Relaxed structures: GaAs/In0.25Al0.3125Ga0.4375As0.75P0.25 on GaAs(001)

Each layer is strained to the substrate's lattice, and an alloy is one quasirandom cell.

Bulk In0.25Al0.3125Ga0.4375As0.75P0.25, strained in its (001) plane (5 Al, 12 As, 7 Ga, 4 In and 4 P atoms), relaxed in r2SCAN+rVV10:
32
Lattice="7.9917 0 0 0 7.9917 0 0 0 11.5239" pbc="T T T"
In 4.027 0.013 0.685
Al 7.966 0.018 0.707
In 4.019 3.979 0.772
Ga 7.977 3.971 0.782
P 1.901 3.889 2.149
As 1.913 0.114 2.175
P 6.101 3.985 2.236
As 6.084 0.009 2.267
Al 1.998 2.071 3.639
Al 5.996 2.062 3.637
In 1.955 5.937 3.596
Ga 6.048 5.931 3.594
P 4.002 2.125 4.95
As 4.098 5.888 5.03
As 7.986 2.018 5.075
As 7.898 5.98 5.159
In 4.011 0.064 6.445
Ga 7.97 0.018 6.495
Ga 4.055 3.948 6.494
Ga 7.934 3.98 6.537
As 1.99 3.982 7.882
P 6.002 3.972 7.904
As 1.901 0.002 7.972
As 6.086 0.012 8.001
Al 1.938 2.021 9.348
Al 6.038 2.065 9.312
Ga 6.036 5.917 9.3
Ga 1.951 5.958 9.335
As 4.006 2.027 10.608
As 4.003 5.963 10.64
As 7.962 2.028 10.818
As 7.98 5.957 10.839

A superlattice of the two layers (8 Al, 41 As, 33 Ga, 7 In and 7 P atoms), relaxed in r2SCAN:
96
Lattice="7.9917 0 0 0 7.9917 0 0 0 34.2404" pbc="T T T"
Ga 7.974 0.033 0.744
Ga 4.016 0.067 0.657
Ga 4.012 3.935 0.68
Ga 7.978 3.971 0.771
As 2.02 0.014 2.095
As 5.973 0.035 2.135
As 2.021 3.987 2.116
As 5.972 3.967 2.15
Ga 2.007 1.996 3.533
Ga 2.016 6 3.51
Ga 5.977 5.999 3.517
Ga 5.986 1.998 3.577
As 0.002 5.997 4.915
As 3.994 5.998 4.945
As 0.01 1.996 4.951
As 3.986 1.997 4.965
Ga 0.003 4.004 6.349
Ga 3.993 4.001 6.358
Ga 0.003 7.985 6.352
Ga 3.993 7.989 6.362
As 1.999 4 7.768
As 5.993 3.998 7.763
As 1.999 7.988 7.768
As 5.993 7.99 7.763
Ga 2.003 1.997 9.176
Ga 5.989 1.997 9.176
Ga 2.003 5.995 9.178
Ga 5.988 5.995 9.177
As 0 1.995 10.572
As 3.995 1.995 10.606
As 0.002 5.996 10.567
As 3.993 5.995 10.601
Ga 0.003 3.999 11.965
Ga 3.993 4 12.019
Ga 0.003 7.987 11.978
Ga 3.993 7.986 12.028
As 1.967 3.999 13.406
As 6.023 4.007 13.392
As 1.969 7.986 13.423
As 6.022 7.978 13.407
Ga 1.953 2.005 14.822
Ga 6.035 2.005 14.781
Ga 1.949 5.983 14.839
Ga 6.041 5.984 14.835
As 4.013 2.015 16.104
As 3.997 5.971 16.147
As 7.966 1.995 16.287
As 7.99 5.982 16.348
In 4.022 0.014 17.715
Al 7.976 0.023 17.743
In 4.025 3.974 17.78
Ga 7.975 3.957 17.766
P 1.897 3.883 19.144
As 1.916 0.121 19.205
P 6.107 3.982 19.239
As 6.084 0.013 19.285
Al 5.997 2.066 20.647
In 1.954 5.93 20.598
Ga 6.052 5.929 20.602
Al 1.998 2.08 20.652
P 4.003 2.128 21.957
As 4.098 5.885 22.032
As 7.986 2.021 22.083
As 7.902 5.979 22.165
In 4.008 0.062 23.448
Ga 7.97 0.019 23.499
Ga 4.056 3.948 23.497
Ga 7.935 3.981 23.541
As 1.99 3.98 24.882
P 6.002 3.972 24.903
As 1.899 0.002 24.977
As 6.085 0.013 25.004
Al 1.936 2.022 26.35
Al 6.039 2.069 26.31
Ga 6.036 5.913 26.299
Ga 1.947 5.953 26.334
As 4.007 2.032 27.601
As 4.002 5.958 27.632
As 7.959 2.039 27.818
As 7.977 5.948 27.84
In 4.038 0.011 29.189
Al 7.962 0.018 29.206
In 4.016 3.98 29.291
Ga 7.975 3.972 29.33
As 1.912 0.115 30.651
P 1.914 3.894 30.69
As 6.091 0.006 30.77
P 6.079 3.987 30.778
Al 2.012 2.04 32.14
Ga 6.035 5.946 32.123
In 1.969 5.97 32.103
Al 5.984 2.043 32.153
P 3.997 2.015 33.488
As 0.004 2.015 33.554
As 4.089 5.986 33.577
As 7.908 5.986 33.658
